Relaxed structures: P-3m1 PdTe2(0001) on P21212 Pd7Se4(010)

8 cells of PdTe2(0001) on 3 of Pd7Se4(010), with [1-100] along [100]; the film is strained by −0.5% and −1.7% in the plane and +1.7% along its normal. The learned potential PET-MAD placed the film on the substrate, for up to three pairs of terminations. DFT then relaxed up to 6 Å on each side of the interface, with the rest of the substrate held and the rest of the film rigid, and the same atoms of each slab alone.

The interface (87 Pd, 36 Se and 48 Te atoms), relaxed in r2SCAN+rVV10:
171
Lattice="0 6.9878 0 -15.9448 0 0 0 0 43.2" pbc="T T F"
Se -14.872 2.273 6.91
Se -9.557 2.273 6.91
Se -4.242 2.273 6.91
Pd -13.267 4.08 7.258
Pd -7.953 4.08 7.258
Pd -2.638 4.08 7.258
Se -11.602 5.826 7.515
Se -6.287 5.826 7.515
Se -0.972 5.826 7.515
Pd -13.288 0.608 7.65
Pd -7.973 0.608 7.65
Pd -2.658 0.608 7.65
Pd -11.381 2.535 8.472
Pd -6.066 2.535 8.472
Pd -0.751 2.535 8.472
Pd -15.211 4.812 8.969
Pd -9.896 4.812 8.969
Pd -4.581 4.812 8.969
Se -13.252 3.479 9.777
Se -7.937 3.479 9.777
Se -2.622 3.479 9.777
Se -14.224 6.947 9.829
Se -8.909 6.947 9.829
Se -3.594 6.947 9.829
Pd -11.583 6.966 9.839
Pd -6.268 6.966 9.839
Pd -0.953 6.966 9.839
Pd -15.125 2.156 10.683
Pd -9.81 2.156 10.683
Pd -4.495 2.156 10.683
Pd -11.493 4.384 11.173
Pd -6.178 4.384 11.173
Pd -0.863 4.384 11.173
Se -11.607 1.223 12.075
Se -6.292 1.223 12.075
Se -0.977 1.223 12.075
Pd -13.253 6.382 12.136
Pd -7.938 6.382 12.136
Pd -2.623 6.382 12.136
Pd -13.322 2.888 12.63
Pd -8.007 2.888 12.63
Pd -2.692 2.888 12.63
Se -14.967 4.716 12.69
Se -9.652 4.716 12.69
Se -4.338 4.716 12.69
Pd -15.083 0.884 13.592
Pd -9.768 0.884 13.592
Pd -4.454 0.884 13.592
Pd -11.422 5.668 14.104
Pd -6.107 5.668 14.104
Pd -0.792 5.668 14.104
Se -13.29 0 14.957
Se -7.975 0 14.957
Se -2.66 0 14.957
Pd -15.006 3.494 14.957
Se -12.38 3.494 14.957
Pd -9.691 3.494 14.957
Se -7.065 3.494 14.957
Pd -4.376 3.494 14.957
Se -1.75 3.494 14.957
Pd -11.422 1.32 15.81
Pd -6.107 1.32 15.81
Pd -0.792 1.32 15.81
Pd -15.083 6.084 16.302
Pd -9.76 6.087 16.341
Pd -4.46 6.077 16.306
Se -9.61 2.204 17.205
Se -4.329 2.231 17.224
Se -14.983 2.285 17.189
Pd -13.296 4.084 17.261
Pd -8.008 4.06 17.342
Pd -2.732 4.082 17.271
Pd -2.607 0.55 17.731
Pd -7.889 0.526 17.828
Pd -13.254 0.624 17.751
Se -0.997 5.707 17.772
Se -11.627 5.789 17.827
Se -6.217 5.664 17.901
Pd -6.179 2.527 18.734
Pd -11.453 2.625 18.706
Pd -0.926 2.622 18.685
Pd -15.177 4.828 19.172
Pd -4.404 4.656 19.369
Pd -9.984 4.965 19.401
Se -8.036 3.598 19.922
Se -14.236 0.051 19.97
Se -13.3 3.531 19.955
Se -3.372 6.795 19.994
Se -8.878 0.116 20.102
Pd -0.871 6.979 20.082
Se -2.533 3.378 20.309
Pd -6.333 6.713 20.327
Pd -11.644 0.118 20.432
Pd -4.468 1.79 20.703
Pd -15.17 2.192 20.741
Pd -9.872 2.318 20.919
Pd -6.12 3.815 21.438
Pd -11.83 4.486 21.625
Pd -0.58 4.529 21.597
Te -11.96 1.899 22.533
Te -14.185 5.705 22.909
Te -6.234 6.02 22.915
Te -10.165 5.878 23.036
Te -2.252 5.965 23.024
Te -0.282 2.247 23.06
Te -8.15 2.465 23.053
Te -4.39 2.474 23.183
Pd -14.175 1.081 24.325
Pd -12.182 4.733 24.436
Pd -8.213 4.744 24.438
Pd -0.243 4.666 24.448
Pd -10.216 1.184 24.454
Pd -2.258 1.217 24.504
Pd -4.225 4.793 24.463
Pd -6.263 1.241 24.583
Te -14.145 3.411 25.68
Te -10.224 3.512 25.769
Te -8.252 0.03 25.898
Te -12.241 0.059 25.874
Te -4.236 0.069 25.911
Te -2.242 3.549 25.881
Te -6.225 3.634 25.864
Te -0.233 6.962 25.852
Te -12.206 2.339 28.273
Te -8.219 2.339 28.273
Te -4.233 2.339 28.273
Te -0.247 2.339 28.273
Te -14.199 5.833 28.273
Te -10.212 5.833 28.273
Te -6.226 5.833 28.273
Te -2.24 5.833 28.273
Pd -14.199 1.168 29.67
Pd -10.212 1.168 29.67
Pd -6.226 1.168 29.67
Pd -2.24 1.168 29.67
Pd -12.206 4.662 29.67
Pd -8.219 4.662 29.67
Pd -4.233 4.662 29.67
Pd -0.247 4.662 29.67
Te -14.199 3.49 31.067
Te -10.213 3.49 31.067
Te -6.226 3.49 31.067
Te -2.24 3.49 31.067
Te -12.206 6.984 31.067
Te -8.219 6.984 31.067
Te -4.233 6.984 31.067
Te -0.247 6.984 31.067
Te -12.208 2.309 33.554
Te -8.221 2.309 33.554
Te -4.235 2.309 33.554
Te -0.249 2.309 33.554
Te -14.201 5.803 33.554
Te -10.214 5.803 33.554
Te -6.228 5.803 33.554
Te -2.242 5.803 33.554
Pd -14.199 1.135 34.923
Pd -10.213 1.135 34.923
Pd -6.227 1.135 34.923
Pd -2.241 1.135 34.923
Pd -12.206 4.629 34.923
Pd -8.22 4.629 34.923
Pd -4.234 4.629 34.923
Pd -0.248 4.629 34.923
Te -14.2 3.452 36.322
Te -10.213 3.452 36.322
Te -6.227 3.452 36.322
Te -2.241 3.452 36.322
Te -12.207 6.946 36.322
Te -8.22 6.946 36.322
Te -4.234 6.946 36.322
Te -0.248 6.946 36.322

The strained slab of P-3m1 PdTe2(0001) alone (24 Pd and 48 Te atoms), relaxed in r2SCAN+rVV10:
72
Lattice="0 6.9878 0 -15.9448 0 0 0 0 26.88" pbc="T T F"
Te -12.215 2.353 6.793
Te -8.228 2.354 6.79
Te -4.241 2.352 6.789
Te -0.255 2.354 6.79
Te -14.207 5.846 6.792
Te -10.22 5.847 6.792
Te -6.234 5.846 6.79
Te -2.248 5.846 6.79
Pd -14.208 1.176 8.188
Pd -10.22 1.177 8.187
Pd -6.234 1.176 8.186
Pd -2.248 1.176 8.186
Pd -12.213 4.67 8.189
Pd -8.226 4.671 8.188
Pd -4.241 4.669 8.187
Pd -0.255 4.669 8.186
Te -12.214 0.004 9.556
Te -8.227 0.005 9.554
Te -4.242 0.002 9.554
Te -0.255 0.002 9.555
Te -14.207 3.496 9.556
Te -10.219 3.497 9.556
Te -6.234 3.496 9.555
Te -2.249 3.496 9.554
Te -12.211 2.315 12.042
Te -8.225 2.315 12.042
Te -4.238 2.315 12.042
Te -0.252 2.315 12.042
Te -14.204 5.809 12.042
Te -10.218 5.809 12.042
Te -6.231 5.809 12.042
Te -2.245 5.809 12.042
Pd -14.204 1.144 13.439
Pd -10.218 1.144 13.439
Pd -6.231 1.144 13.439
Pd -2.245 1.144 13.439
Pd -12.211 4.638 13.439
Pd -8.225 4.638 13.439
Pd -4.238 4.638 13.439
Pd -0.252 4.638 13.439
Te -14.204 3.466 14.837
Te -10.218 3.466 14.837
Te -6.232 3.466 14.837
Te -2.245 3.466 14.837
Te -12.211 6.96 14.837
Te -8.225 6.96 14.837
Te -4.238 6.96 14.837
Te -0.252 6.96 14.837
Te -12.213 2.285 17.324
Te -8.227 2.285 17.324
Te -4.24 2.285 17.324
Te -0.254 2.285 17.324
Te -14.206 5.779 17.324
Te -10.22 5.779 17.324
Te -6.233 5.779 17.324
Te -2.247 5.779 17.324
Pd -14.205 1.111 18.692
Pd -10.218 1.111 18.692
Pd -6.232 1.111 18.692
Pd -2.246 1.111 18.692
Pd -12.211 4.604 18.692
Pd -8.225 4.604 18.692
Pd -4.239 4.604 18.692
Pd -0.253 4.604 18.692
Te -14.205 3.428 20.091
Te -10.219 3.428 20.091
Te -6.232 3.428 20.091
Te -2.246 3.428 20.091
Te -12.212 6.921 20.091
Te -8.226 6.921 20.091
Te -4.239 6.921 20.091
Te -0.253 6.921 20.091

The interface (87 Pd, 36 Se and 48 Te atoms), relaxed in r2SCAN+rVV10:
171
Lattice="0 6.9878 0 -15.9448 0 0 0 0 43.2" pbc="T T F"
Pd -15.352 1.115 6.752
Pd -10.037 1.115 6.752
Pd -4.722 1.115 6.752
Pd -11.416 5.773 7.202
Pd -6.101 5.773 7.202
Pd -0.786 5.773 7.202
Se -13.387 0.121 7.573
Se -8.072 0.121 7.573
Se -2.757 0.121 7.573
Se -12.493 3.69 7.828
Se -7.178 3.69 7.828
Se -1.863 3.69 7.828
Pd -15.186 3.623 8.024
Pd -9.871 3.623 8.024
Pd -4.556 3.623 8.024
Pd -11.704 1.47 8.776
Pd -6.389 1.47 8.776
Pd -1.075 1.47 8.776
Pd -15.012 6.243 9.179
Pd -9.697 6.243 9.179
Pd -4.382 6.243 9.179
Se -15.004 2.231 10.12
Se -9.689 2.231 10.12
Se -4.375 2.231 10.12
Pd -13.285 4.105 10.168
Pd -7.97 4.105 10.168
Pd -2.655 4.105 10.168
Se -11.56 5.811 10.714
Se -6.245 5.811 10.714
Se -0.93 5.811 10.714
Pd -13.279 0.619 10.773
Pd -7.964 0.619 10.773
Pd -2.649 0.619 10.773
Pd -11.481 2.591 11.661
Pd -6.166 2.591 11.661
Pd -0.851 2.591 11.661
Pd -15.153 4.814 12.143
Pd -9.838 4.814 12.143
Pd -4.523 4.814 12.143
Se -14.194 0 12.996
Pd -11.569 0 12.996
Se -8.88 0 12.996
Pd -6.254 0 12.996
Se -3.565 0 12.996
Pd -0.939 0 12.996
Se -13.284 3.494 12.996
Se -7.97 3.494 12.996
Se -2.655 3.494 12.996
Pd -15.153 2.174 13.849
Pd -9.838 2.174 13.849
Pd -4.523 2.174 13.849
Pd -11.491 4.378 14.361
Pd -6.176 4.378 14.361
Pd -0.861 4.378 14.361
Se -11.607 1.223 15.263
Se -6.292 1.223 15.263
Se -0.977 1.223 15.263
Pd -13.253 6.382 15.323
Pd -7.938 6.382 15.323
Pd -2.623 6.382 15.323
Pd -13.322 2.888 15.817
Pd -8.007 2.888 15.817
Pd -2.692 2.888 15.817
Se -14.967 4.716 15.878
Se -9.652 4.716 15.878
Se -4.338 4.716 15.878
Pd -15.073 0.878 16.773
Pd -9.759 0.889 16.767
Pd -4.448 0.894 16.76
Pd -11.446 5.64 17.29
Pd -0.8 5.62 17.261
Pd -6.106 5.664 17.285
Se -13.266 0.025 18.141
Se -7.024 3.466 18.144
Se -7.995 6.982 18.136
Se -2.649 6.96 18.069
Pd -15.007 3.457 18.152
Se -12.423 3.481 18.192
Pd -9.637 3.531 18.166
Pd -4.364 3.482 18.163
Se -1.752 3.453 18.152
Pd -0.799 1.28 18.943
Pd -6.071 1.281 18.972
Pd -11.344 1.365 18.961
Pd -15.115 6.068 19.42
Pd -9.786 6.04 19.465
Pd -4.389 6.069 19.456
Se -15.087 2.271 20.446
Se -4.428 2.353 20.455
Se -9.744 2.538 20.456
Pd -2.681 4.042 20.509
Pd -13.469 4.093 20.528
Pd -7.834 4.111 20.534
Pd -13.292 0.62 20.765
Pd -8.086 0.766 20.797
Pd -2.662 0.646 20.886
Se -11.705 5.733 20.892
Se -1.001 5.739 20.93
Se -6.298 6.011 20.903
Te -14.827 4.402 23.044
Te -1.173 0.905 23.131
Te -3.058 4.29 23.137
Te -5.05 0.739 23.237
Te -7.145 4.207 23.174
Te -8.936 0.769 23.269
Te -12.991 0.899 23.299
Te -10.973 4.314 23.308
Pd -5.028 3.072 24.538
Pd -1.027 3.199 24.49
Pd -14.999 6.679 24.529
Pd -13.001 3.209 24.641
Pd -3.039 6.62 24.583
Pd -9.007 3.065 24.702
Pd -7.024 6.539 24.655
Pd -11.017 6.599 24.653
Te -15.043 2.012 25.932
Te -3.013 1.973 25.92
Te -1.009 5.492 25.938
Te -6.949 1.875 26.044
Te -5.007 5.381 25.981
Te -13.048 5.484 26.05
Te -11.036 1.935 26.054
Te -9.027 5.385 26.065
Te -13.001 0.756 28.441
Te -9.015 0.756 28.441
Te -5.028 0.756 28.441
Te -1.042 0.756 28.441
Te -14.994 4.25 28.441
Te -11.008 4.25 28.441
Te -7.021 4.25 28.441
Te -3.035 4.25 28.441
Pd -13.001 3.078 29.838
Pd -9.014 3.078 29.838
Pd -5.028 3.078 29.838
Pd -1.042 3.078 29.838
Pd -14.994 6.572 29.838
Pd -11.008 6.572 29.838
Pd -7.021 6.572 29.838
Pd -3.035 6.572 29.838
Te -14.994 1.907 31.236
Te -11.008 1.907 31.236
Te -7.022 1.907 31.236
Te -3.035 1.907 31.236
Te -13.001 5.401 31.236
Te -9.015 5.401 31.236
Te -5.028 5.401 31.236
Te -1.042 5.401 31.236
Te -13.003 0.726 33.723
Te -9.016 0.726 33.723
Te -5.03 0.726 33.723
Te -1.044 0.726 33.723
Te -14.996 4.22 33.723
Te -11.01 4.22 33.723
Te -7.023 4.22 33.723
Te -3.037 4.22 33.723
Pd -13.001 3.045 35.092
Pd -9.015 3.045 35.092
Pd -5.029 3.045 35.092
Pd -1.043 3.045 35.092
Pd -14.994 6.539 35.092
Pd -11.008 6.539 35.092
Pd -7.022 6.539 35.092
Pd -3.036 6.539 35.092
Te -14.995 1.868 36.49
Te -11.009 1.868 36.49
Te -7.022 1.868 36.49
Te -3.036 1.868 36.49
Te -13.002 5.362 36.49
Te -9.016 5.362 36.49
Te -5.029 5.362 36.49
Te -1.043 5.362 36.49
